Relaxed surfaces of TlCuZn12S14 (R3)

Miller indices refer to the conventional cell with roughly a = 10.1 Å, c = 18.8 Å. A slab's termination, or an adsorbate's site, needn't be the most stable one. Unless it was free, the lattice is the bulk crystal's, which may come from another functional.

A (14-50) slab (6 Cu, 84 S, 6 Tl and 72 Zn atoms), relaxed in r2SCAN with the first 56 atoms held:
168
Lattice="16.7148 0 0 -7.0424 17.4224 0 0 0 24.2617" pbc="T T F"
S 0.103 5.886 11.034
Zn 6.126 2.526 11.112
Zn 0.926 3.658 11.119
S 5.258 4.652 11.149
Zn 12.233 4.969 11.11
Zn 1.832 7.521 11.127
Zn 13.173 8.727 11.081
S 7.917 15.88 11.15
S 4.404 0.948 11.184
Cu 11.441 1.233 11.167
S 15.824 2.184 11.172
S 10.571 3.386 11.167
Zn 7.023 6.122 11.178
S 11.43 7.165 11.158
S 6.032 8.283 11.158
S 0.881 9.657 11.172
Tl 7.913 9.961 11.167
S 12.291 10.892 11.169
Zn 2.701 11.131 11.205
S 6.968 12.298 11.167
Zn -2.697 12.472 11.208
Zn 8.86 13.74 11.199
S -3.525 14.615 11.197
Zn 3.549 14.997 11.182
Zn -1.835 16.173 11.222
S 2.663 17.116 11.156
Zn 16.697 0.017 11.265
S 1.845 13.347 11.31
Zn 2.997 1.236 13.028
S 7.582 2.153 12.952
Zn 9.31 3.788 13.045
Zn 3.937 4.994 12.999
Zn 6.562 16.215 13.029
Zn 1.363 17.347 13.036
S 12.736 0.919 13.066
Zn 14.502 2.389 13.095
S 2.194 3.432 13.076
S 13.51 4.549 13.075
S 8.359 5.924 13.089
Tl -1.323 6.227 13.085
S 3.055 7.159 13.086
Zn 10.179 7.398 13.123
S -2.268 8.564 13.085
Zn 4.781 8.739 13.125
Zn -0.376 10.007 13.116
S 3.954 10.882 13.114
Zn 11.028 11.264 13.099
S -1.319 12.147 13.067
Zn 5.643 12.44 13.139
S 10.141 13.383 13.074
S 4.841 14.637 13.101
Cu -4.838 14.922 13.085
S -0.455 15.873 13.089
S -5.708 17.075 13.085
S 9.324 9.613 13.227
Zn 0.419 13.706 13.182
S 5.203 4.701 7.106
S 1.874 13.354 7.108
S 4.306 1.013 7.239
S -0.979 2.43 7.216
S -0.05 5.971 7.214
S 11.388 7.157 7.192
S 6.08 8.372 7.229
S 0.824 9.662 7.244
S 12.235 10.864 7.167
S 6.965 12.115 7.233
S -3.602 14.675 7.221
S 7.742 15.707 7.2
S 10.486 3.399 7.291
S 2.595 17.154 7.273
Tl 16.38 0.112 7.697
Zn 11.919 5.079 7.746
Zn 7.548 9.978 7.697
Zn -3.108 12.514 7.67
Zn -2.188 16.333 7.748
Zn 5.789 2.674 7.764
Zn 0.649 3.943 7.84
Zn 6.654 6.23 7.789
Zn 1.457 7.558 7.806
Cu 12.777 8.789 7.797
Zn 2.354 11.201 7.754
Zn 8.498 13.638 7.823
Zn 3.235 15.078 7.756
Zn 11.125 1.34 7.898
Cu 4.131 4.944 9.115
Zn -1.359 6.285 9.1
Zn 10.215 7.382 9.11
Zn 4.793 8.636 9.118
S 9.337 9.613 9.089
Zn 11.135 11.165 9.12
Zn 5.709 12.432 9.145
Zn 8.441 0.081 9.231
Zn 3.15 1.321 9.205
S 7.481 2.208 9.248
Zn 9.27 3.754 9.235
S -2.225 8.403 9.219
Zn -0.436 9.842 9.192
S -1.453 12.004 9.228
Tl 0.431 13.676 9.186
Zn -4.735 14.86 9.236
Zn 6.571 16.184 9.231
S 12.829 0.916 9.313
Zn 14.464 2.542 9.252
S 2.294 3.459 9.276
S 13.641 4.696 9.26
S 8.361 5.921 9.285
S 3.118 7.072 9.255
S 4 10.861 9.275
S 10.167 13.353 9.294
S 4.857 14.605 9.274
S -0.486 16.043 9.264
S -5.605 17.08 9.406
S 8.041 15.821 14.844
S -3.485 14.589 14.924
Zn 0.113 -0.001 15.023
S 4.307 0.8 14.976
Zn 11.447 1.292 14.962
S -0.834 2.165 14.981
S 10.565 3.436 14.995
S 5.258 4.851 14.97
S 11.428 7.165 15.044
S 6.159 8.421 14.984
S 0.954 9.681 14.973
S -4.392 10.914 15.011
S 7.038 12.115 14.973
S 1.792 13.275 14.994
Zn 8.879 13.578 15.015
Zn 3.433 14.863 15
S 2.695 17.095 14.971
Tl 6.194 2.505 15.083
Zn 0.955 3.687 15.069
Zn 12.274 5.046 15.109
Zn 7.203 6.324 15.122
Zn 1.814 7.552 15.08
Zn 13.12 8.725 15.135
Cu 2.793 11.134 15.135
Zn -2.617 12.444 15.077
Zn -1.736 16.056 15.087
S 0.101 5.884 15.18
Zn 7.945 9.923 15.218
Zn 14.231 2.668 16.433
Zn -0.736 10.043 16.428
Zn 5.316 12.33 16.433
Zn -5.158 14.974 16.369
Zn 2.676 1.285 16.512
Zn 8.944 3.907 16.542
Zn 3.574 5.109 16.499
Cu 9.699 7.57 16.452
Zn 4.48 8.84 16.487
Zn 10.598 11.264 16.508
Zn 0.123 13.724 16.458
Tl 6.25 16.228 16.54
Zn 1.04 17.406 16.493
Zn -1.695 6.361 16.561
S 12.642 1.142 17.04
S 2.176 3.415 17.021
S 13.564 4.71 17.022
S 3.004 7.199 17.031
S -2.253 8.465 17.013
S -1.367 12.131 17.003
S 10.047 13.417 16.983
S 4.617 14.463 17.029
S -0.471 15.85 17.017
S -5.809 17.071 17.005
S 8.29 5.943 17.069
S 9.184 9.649 17.078
S 7.599 2.119 17.154
S 3.849 10.864 17.155

A (3-2-18) slab (9 Cu, 126 S, 9 Tl and 108 Zn atoms), relaxed in r2SCAN with the first 84 atoms held:
252
Lattice="13.284 0 0 2.2114 21.9165 0 0 0 30.029" pbc="T T F"
Zn 2.248 12.452 13.044
Zn 4.499 15.662 13.033
S 13.204 16.504 12.953
Zn 8.849 21.907 12.995
S 2.188 0.799 13.094
S 8.836 0.791 13.1
Zn 8.762 3.131 13.075
S 4.439 3.905 13.064
Zn 4.347 6.199 13.109
Zn 11.093 6.351 13.107
S 6.629 6.879 13.086
S 13.274 7.074 13.077
Tl 6.632 9.399 13.1
Cu 13.282 9.393 13.086
S 2.189 10.156 13.088
S 9.013 10.227 13.096
Zn 8.848 12.596 13.125
S 4.42 13.322 13.104
S 11.072 13.325 13.11
Zn 10.989 15.661 13.11
S 6.661 16.436 13.107
Zn 13.245 18.882 13.069
S 2.198 19.558 13.111
S 8.845 19.569 13.109
Zn 2.279 3.134 13.166
S 10.979 3.977 13.241
Zn 6.658 18.734 13.161
Zn 2.211 21.898 13.166
S 5.457 0.85 14.871
Zn 1.101 6.252 14.913
Zn 3.241 0.006 15.028
Zn 10.036 0.008 14.951
S 12.197 0.782 15.025
Zn 5.497 3.228 14.986
S 1.097 3.915 15.027
S 7.734 3.904 15.029
S 3.3 7.053 15.018
S 9.936 7.061 15.012
Zn 3.225 9.393 14.993
S 12.187 10.168 14.981
Zn 12.095 12.462 15.026
Zn 5.557 12.613 15.024
S 14.377 13.141 15.004
S 7.738 13.336 14.995
Cu 7.746 15.656 15.003
Tl 14.379 15.662 15.018
S 9.937 16.418 15.006
S 3.477 16.489 15.013
Zn 9.996 18.714 14.962
Zn 3.312 18.858 15.043
S 5.536 19.588 15.028
S 12.168 19.584 15.022
Zn 12.195 3.079 15.079
Zn 7.748 6.244 15.083
Zn 10.027 9.396 15.084
S 5.443 10.24 15.158
S 13.204 7.112 16.788
Zn 8.849 12.515 16.831
Tl 6.632 0.007 16.936
Cu 13.282 0.001 16.921
S 2.189 0.764 16.924
S 9.013 0.835 16.931
Zn 2.248 3.06 16.879
S 4.42 3.93 16.939
S 11.072 3.933 16.945
Zn 4.499 6.27 16.869
Zn 10.989 6.269 16.946
S 6.661 7.044 16.942
Zn 13.245 9.49 16.904
S 2.198 10.166 16.947
S 8.845 10.177 16.944
S 4.4 13.324 16.929
S 11.048 13.315 16.935
Zn 10.973 15.655 16.91
S 6.651 16.43 16.899
Zn 6.559 18.724 16.944
Zn 13.304 18.875 16.942
S 8.841 19.403 16.922
S 2.202 19.598 16.913
Zn 8.848 3.204 16.96
Zn 6.658 9.342 16.997
Zn 2.211 12.506 17.001
Zn 4.49 15.658 17.001
S 13.191 16.502 17.076
S 12.322 19.539 7.087
S 5.447 19.65 7.114
S 1.174 3.874 7.233
S 9.974 6.978 7.245
S 12.201 9.931 7.202
S 5.58 10.14 7.176
S 7.836 13.193 7.201
S 14.63 13.356 7.215
S 3.408 16.433 7.236
S 12.251 0.714 7.254
S 5.598 0.766 7.263
S 7.775 3.859 7.251
S 3.364 7.001 7.259
S 10.084 16.392 7.257
Zn 12.511 2.882 7.716
Tl 12.448 12.335 7.736
Zn 8.164 15.319 7.716
Zn 1.419 6.042 7.805
Zn 7.994 6.023 7.816
Zn 10.151 9.133 7.823
Zn 3.665 9.183 7.763
Cu 5.902 12.253 7.805
Zn 14.699 15.571 7.827
Zn 3.503 18.611 7.796
Zn 10.464 18.563 7.752
Zn 12.49 21.631 7.798
Zn 5.816 21.814 7.784
Zn 5.8 2.948 7.868
Zn 6.616 9.408 9.038
Zn 2.294 3.141 9.118
S 11.009 3.949 9.109
Cu 13.165 18.864 9.109
Zn 2.248 21.835 9.13
Zn 6.643 0.079 9.214
Zn 8.775 3.12 9.201
Zn 4.419 6.248 9.179
Zn 11.043 6.308 9.184
S 2.187 10.186 9.24
Zn 2.319 12.528 9.246
Zn 8.698 12.516 9.172
S 4.473 13.298 9.209
Zn 4.372 15.596 9.176
Zn 11.099 15.723 9.216
S 6.659 16.247 9.237
Tl 6.672 18.772 9.157
S 2.199 0.806 9.314
S 8.879 0.783 9.275
S 4.427 3.941 9.337
S 13.268 7.021 9.292
S 6.626 7.06 9.307
Zn 13.291 9.352 9.262
S 8.829 10.172 9.319
S 13.272 16.514 9.272
S 2.129 19.542 9.3
S 9.054 19.623 9.265
S 10.956 13.359 9.451
S 5.464 10.234 11.014
S 5.548 0.802 11.143
Zn 14.401 15.653 11.106
S 12.191 19.549 11.128
Zn 3.369 0.066 11.226
S 12.177 0.586 11.159
Cu 5.554 3.12 11.179
Tl 12.195 3.112 11.22
S 7.746 3.875 11.153
S 1.289 3.962 11.166
Zn 7.776 6.178 11.151
Zn 1.129 6.334 11.238
S 9.973 7.035 11.166
S 3.344 7.061 11.168
Zn 3.246 9.396 11.2
Zn 10.054 9.38 11.165
S 12.224 10.156 11.167
Zn 5.501 12.607 11.154
S 7.743 13.291 11.193
S 14.404 13.3 11.158
S 3.329 16.433 11.155
S 9.952 16.44 11.168
Zn 3.244 18.78 11.181
Zn 12.095 21.849 11.209
Zn 12.216 12.461 11.284
Zn 7.757 15.633 11.264
Zn 10.025 18.778 11.269
S 5.471 19.611 11.289
S 7.691 13.357 18.741
Zn 3.318 18.775 18.725
Zn 3.255 -0.002 18.795
S 12.209 0.749 18.819
Zn 12.104 3.045 18.829
Zn 5.578 3.218 18.831
Cu 7.759 6.244 18.83
Tl 1.133 6.254 18.815
Zn 10.005 9.317 18.772
Zn 5.471 12.53 18.84
Zn 12.241 12.519 18.765
Zn 7.725 15.733 18.8
S 1.114 3.719 18.861
S 7.763 3.929 18.857
S 9.948 7.017 18.854
S 3.509 7.102 18.868
Zn 3.319 9.48 18.869
S 5.553 10.192 18.879
S 12.184 10.174 18.873
S 14.41 13.296 18.878
Zn 14.404 15.603 18.88
S 3.319 16.434 18.88
S 9.961 16.414 18.881
Zn 9.972 18.756 18.91
S 5.526 19.57 18.877
S 12.166 19.567 18.856
Zn 12.243 21.907 18.892
S 5.466 0.839 19.026
S 2.102 19.635 20.596
S 11.053 3.915 20.728
S 6.63 7.053 20.689
S 8.833 10.008 20.742
S 2.195 10.245 20.742
S 4.321 13.277 20.71
S 11.253 13.383 20.746
Zn 13.208 0.091 20.809
S 2.188 0.766 20.754
S 8.874 0.778 20.766
Zn 8.826 3.127 20.789
S 4.41 3.939 20.753
Zn 10.98 6.251 20.797
Zn 13.316 9.462 20.847
Zn 4.451 15.563 20.778
S 13.299 16.443 20.766
S 6.613 16.466 20.754
Zn 6.747 18.812 20.771
S 8.907 19.559 20.794
Zn 2.241 3.098 20.895
Zn 4.49 6.273 20.936
S 13.212 7.085 20.91
Zn 6.547 9.345 20.87
Tl 8.871 12.543 20.895
Cu 2.071 12.588 20.899
Zn 11.044 15.784 20.91
Zn 13.134 18.795 20.888
Zn 8.921 21.855 20.936
Zn 8.018 6.056 22.146
Zn 5.866 2.944 22.211
Zn 12.452 2.924 22.223
Zn 3.565 9.213 22.212
Zn 5.673 12.32 22.226
Zn 14.607 15.29 22.216
Cu 10.339 18.526 22.213
Zn 5.886 21.797 22.207
Zn 1.429 6.042 22.319
Zn 10.309 9.102 22.254
Zn 12.612 12.295 22.266
Zn 8.051 15.554 22.287
Tl 3.584 18.58 22.299
Zn 12.495 21.656 22.271
S 7.826 3.887 22.741
S 5.624 0.782 22.811
S 12.249 0.758 22.792
S 1.154 3.862 22.779
S 10.004 6.947 22.777
S 3.373 7.033 22.809
S 5.552 10.147 22.791
S 12.228 10.13 22.78
S 3.375 16.181 22.807
S 10.017 16.4 22.829
S 12.245 19.517 22.828
S 5.779 19.601 22.812
S 14.507 13.212 22.94
S 7.607 13.368 22.916

A (14-50) slab (9 Cu, 126 S, 9 Tl and 108 Zn atoms), relaxed in r2SCAN with the first 84 atoms held:
252
Lattice="16.7148 0 0 -7.0424 17.4224 0 0 0 30.0133" pbc="T T F"
Zn 2.997 1.236 13.028
S 7.582 2.153 12.952
Zn 9.31 3.788 13.045
Zn 3.937 4.994 12.999
Zn 6.562 16.215 13.029
Zn 1.363 17.347 13.036
S 12.736 0.919 13.066
Zn 14.502 2.389 13.095
S 2.194 3.432 13.076
S 13.51 4.549 13.075
S 8.359 5.924 13.089
Tl -1.323 6.227 13.085
S 3.055 7.159 13.086
Zn 10.179 7.398 13.123
S -2.268 8.564 13.085
Zn 4.781 8.739 13.125
Zn -0.376 10.007 13.116
S 3.954 10.882 13.114
Zn 11.028 11.264 13.099
S -1.319 12.147 13.067
Zn 5.643 12.44 13.139
S 10.141 13.383 13.074
S 4.841 14.637 13.101
Cu -4.838 14.922 13.085
S -0.455 15.873 13.089
S -5.708 17.075 13.085
S 9.324 9.613 13.227
Zn 0.419 13.706 13.182
Zn 11.415 1.26 14.916
Zn -2.674 12.482 14.946
Zn 3.433 14.925 14.945
S 8.018 15.842 14.869
Zn 0.074 0.054 14.962
S 4.274 0.816 14.992
S -0.877 2.19 15.006
Tl 6.155 2.494 15.002
S 10.534 3.425 15.003
Zn 0.943 3.665 15.04
S 5.211 4.831 15.002
Zn 12.26 5.005 15.043
Zn 7.103 6.274 15.034
S 11.433 7.148 15.031
Zn 1.792 7.53 15.017
S 6.16 8.414 14.984
S 0.905 9.649 14.991
S -4.396 10.903 15.018
Cu 2.641 11.188 15.002
S 7.024 12.14 15.007
S 1.771 13.341 15.002
Zn 8.841 13.613 14.953
S -3.542 14.608 14.983
Zn -1.777 16.078 15.013
S 2.631 17.121 14.993
S 0.088 5.88 15.144
Zn 13.122 8.707 15.056
Zn 7.897 9.973 15.099
S -1.218 12.109 16.786
Zn -4.863 14.949 16.833
S 12.689 1.098 16.919
S 2.197 3.415 16.949
Zn 9.27 3.797 16.934
S 13.638 4.68 16.902
S 8.384 5.916 16.908
S 3.083 7.17 16.935
Cu 10.12 7.455 16.919
S -2.212 8.407 16.924
Zn 4.805 8.748 16.864
S 9.249 9.608 16.919
Zn -0.395 9.88 16.871
S 3.936 10.875 16.901
Zn 10.912 11.191 16.862
Zn 5.702 12.344 16.93
S 10.109 13.387 16.91
Zn 0.51 13.743 16.879
S 4.711 14.505 16.91
S -0.44 15.879 16.923
Tl 6.592 16.183 16.919
S -5.745 17.114 16.921
Zn 3.024 1.272 16.96
Zn 14.582 2.54 16.951
Zn 3.886 4.973 16.974
Zn -1.339 6.24 17.016
Zn 1.38 17.354 16.957
S 7.567 2.147 17.062
S 5.189 4.704 7.092
S 1.861 13.358 7.106
S 4.284 1.019 7.232
S 15.719 2.435 7.206
S -0.07 5.973 7.199
S 11.372 7.157 7.186
S 6.064 8.382 7.227
S 0.805 9.667 7.24
S 12.208 10.871 7.164
S 6.944 12.124 7.236
S -3.617 14.68 7.223
S 7.723 15.711 7.195
S 10.465 3.399 7.274
S 2.576 17.155 7.266
Tl 16.356 0.117 7.703
Zn 11.897 5.075 7.747
Zn 7.524 9.993 7.706
Zn -3.134 12.519 7.677
Zn 5.765 2.678 7.764
Zn 0.628 3.945 7.841
Zn 6.627 6.238 7.791
Zn 1.43 7.559 7.805
Cu 12.75 8.797 7.797
Zn 2.333 11.206 7.765
Zn 8.474 13.65 7.834
Zn 3.221 15.084 7.767
Zn -2.209 16.344 7.756
Zn 11.107 1.342 7.891
Cu 4.109 4.946 9.096
Zn -1.394 6.286 9.074
Zn 10.188 7.383 9.093
Zn 4.759 8.653 9.098
S 9.313 9.615 9.099
Zn 11.101 11.179 9.11
Zn 5.678 12.442 9.142
Zn 8.42 0.084 9.221
Zn 3.123 1.331 9.195
S 7.457 2.21 9.247
Zn 14.451 2.551 9.242
Zn 9.24 3.756 9.21
S 3.1 7.076 9.246
S -2.254 8.407 9.219
Zn -0.467 9.848 9.175
S -1.479 12.008 9.236
Tl 0.398 13.689 9.162
Zn -4.763 14.872 9.229
Zn 6.549 16.184 9.225
S 12.818 0.921 9.298
S 2.275 3.47 9.275
S 13.612 4.701 9.266
S 8.339 5.925 9.282
S 3.971 10.87 9.293
S 10.146 13.36 9.303
S 4.83 14.612 9.295
S -0.512 16.052 9.277
S -5.624 17.089 9.408
S 0.074 5.9 10.998
Zn 6.125 2.527 11.136
S 10.542 3.387 11.138
Zn 0.928 3.689 11.144
S 5.24 4.654 11.128
Zn 12.21 4.969 11.134
S 11.402 7.169 11.148
Zn 1.83 7.509 11.131
S 5.995 8.265 11.147
Zn 13.153 8.721 11.089
S 7.914 15.884 11.13
S 2.654 17.132 11.14
S 4.382 0.952 11.173
Cu 11.44 1.249 11.155
S 15.823 2.201 11.15
Zn 7.024 6.111 11.194
S 0.859 9.652 11.152
Tl 7.895 9.929 11.185
S 12.269 10.894 11.156
Zn 2.665 11.133 11.245
S 6.958 12.3 11.155
Zn -2.715 12.469 11.227
Zn 8.852 13.741 11.23
S -3.549 14.621 11.191
Zn 3.519 15.005 11.225
Zn 16.691 0.033 11.292
S 1.82 13.353 11.285
Zn -1.855 16.18 11.256
Zn 12.261 5.01 18.737
S 6.241 8.379 18.73
Zn 2.606 11.231 18.728
Zn 0.03 0.06 18.844
S 4.37 0.955 18.85
Zn 11.36 1.228 18.849
S -0.867 2.189 18.832
Cu 0.877 3.713 18.833
S 0.006 5.869 18.843
Zn 7.066 6.155 18.76
S 11.391 7.143 18.834
Zn 1.672 7.456 18.758
Zn 13.151 8.626 18.795
S 0.859 9.658 18.847
Zn 7.965 10.023 18.77
Tl -2.69 12.483 18.796
Zn -1.704 16.253 18.847
Zn 6.134 2.482 18.914
S 10.54 3.431 18.872
S 5.266 4.669 18.854
S 12.152 10.774 18.857
S 7.021 12.158 18.854
S 1.706 13.386 18.856
Zn 8.845 13.642 18.871
S -3.622 14.822 18.864
Zn 3.458 14.954 18.859
S 2.615 17.101 18.886
S 7.98 15.848 19.004
S 13.738 4.629 20.579
S 12.732 0.922 20.719
S 7.492 2.073 20.748
S 2.218 3.396 20.686
S 8.393 5.898 20.713
S 2.967 7.022 20.726
Zn 10.098 7.517 20.726
S -2.189 8.395 20.708
S 9.214 9.663 20.734
S 3.913 11.08 20.721
S 4.814 14.647 20.738
S -0.395 15.911 20.72
Zn 14.57 2.389 20.766
Zn 9.128 3.666 20.763
Zn 3.975 4.857 20.843
Zn -1.236 6.232 20.766
Zn -0.409 9.917 20.823
S 10.082 13.394 20.798
Zn 0.451 13.779 20.845
S -5.739 17.144 20.775
Zn 3.076 1.254 20.863
Tl 4.839 8.734 20.861
Zn 10.917 11.27 20.894
S -1.263 12.115 20.9
Zn 5.85 12.552 20.891
Zn -4.949 14.959 20.926
Cu 1.447 17.359 20.903
Zn 6.587 16.161 20.99
Zn 0.537 3.79 22.12
Zn 11.009 1.141 22.177
Zn 5.825 2.525 22.213
Zn 6.745 6.203 22.24
Zn 12.883 8.889 22.17
Zn 2.22 11.34 22.241
Cu 8.356 13.802 22.207
Zn 3.126 15.071 22.233
Zn -2.08 16.271 22.18
Zn 16.287 0.081 22.265
Tl 11.95 5.031 22.274
Zn 1.324 7.515 22.25
Zn 7.602 10.126 22.29
Zn -3.041 12.582 22.303
S 15.74 2.232 22.735
S 4.337 0.933 22.775
S 10.319 3.272 22.788
S 5.234 4.651 22.777
S -0.12 5.884 22.753
S 11.299 7.365 22.794
S 0.826 9.645 22.766
S 12.225 10.931 22.786
S 6.957 12.165 22.824
S 1.654 13.427 22.784
S -3.588 14.687 22.78
S 7.842 15.878 22.839
S 6.262 8.34 22.915
S 2.512 17.092 22.917
